Relaxed structures: F-43m GaSb(110) on F-43m CdS(110)

1 cell of GaSb(110) on 1 of CdS(110), with [1-10] along [1-10]; the film is strained by −4.0% and −4.0% in the plane and +2.8% along its normal. The learned potential PET-MAD placed the film on the substrate, for up to three pairs of terminations. DFT then relaxed up to 6 Å on each side of the interface, with the rest of the substrate held and the rest of the film rigid, and the same atoms of each slab alone.

The interface (11 Cd, 11 Ga, 11 S and 11 Sb atoms), relaxed in r2SCAN+rVV10:
44
Lattice="4.1451 0 0 0 5.862 0 0 0 60.48" pbc="T T F"
S 2.08 1.59 7.519
Cd 0.007 0.443 8.167
Cd 2.078 2.965 9.616
S 0.005 4.418 9.785
S 2.076 1.511 11.756
Cd 0.003 0.048 11.85
Cd 2.072 2.931 13.86
S 0 4.396 13.86
Cd 0 0 15.933
S 2.072 1.466 15.933
Cd 2.072 2.931 18.006
S 0 4.396 18.006
Cd 0 0 20.078
S 2.072 1.466 20.078
Cd 2.072 2.931 22.151
S 0 4.396 22.151
Cd 4.142 0.035 24.19
S 2.07 1.488 24.234
S 4.141 4.414 26.231
Cd 2.069 2.974 26.307
S 2.067 1.44 28.354
Cd 4.139 5.801 28.366
Ga 2.068 2.536 30.437
Sb 4.141 4.059 30.476
Sb 2.068 1.065 32.632
Ga 4.141 5.388 32.713
Ga 2.069 2.462 34.868
Sb 4.142 3.996 34.913
Sb 2.069 1.08 37.109
Ga 4.142 5.408 37.109
Ga 2.07 2.477 39.329
Sb 4.142 4.011 39.329
Sb 2.069 1.08 41.548
Ga 4.142 5.408 41.549
Ga 2.07 2.477 43.769
Sb 4.142 4.011 43.768
Sb 2.069 1.08 45.988
Ga 4.142 5.408 45.989
Ga 2.07 2.498 48.176
Sb 4.141 4.041 48.241
Sb 2.067 1.079 50.374
Ga 4.14 5.38 50.552
Ga 2.064 2.967 52.145
Sb 4.136 4.265 52.973

The strained slab of F-43m GaSb(110) alone (11 Ga and 11 Sb atoms), relaxed in r2SCAN+rVV10:
22
Lattice="4.1451 0 0 0 5.862 0 0 0 36" pbc="T T F"
Sb 4.136 4.278 6.56
Ga 2.063 2.971 7.384
Ga 4.141 5.385 8.992
Sb 2.068 1.087 9.17
Sb 4.141 4.054 11.297
Ga 2.068 2.51 11.373
Sb 2.069 1.092 13.56
Ga 4.142 5.419 13.56
Ga 2.07 2.488 15.78
Sb 4.141 4.023 15.78
Sb 2.069 1.092 18
Ga 4.142 5.419 18
Ga 2.07 2.488 20.22
Sb 4.141 4.023 20.22
Sb 2.069 1.092 22.439
Ga 4.142 5.419 22.44
Ga 2.07 2.509 24.627
Sb 4.141 4.052 24.692
Sb 2.067 1.091 26.825
Ga 4.14 5.391 27.003
Ga 2.063 2.979 28.596
Sb 4.136 4.276 29.424
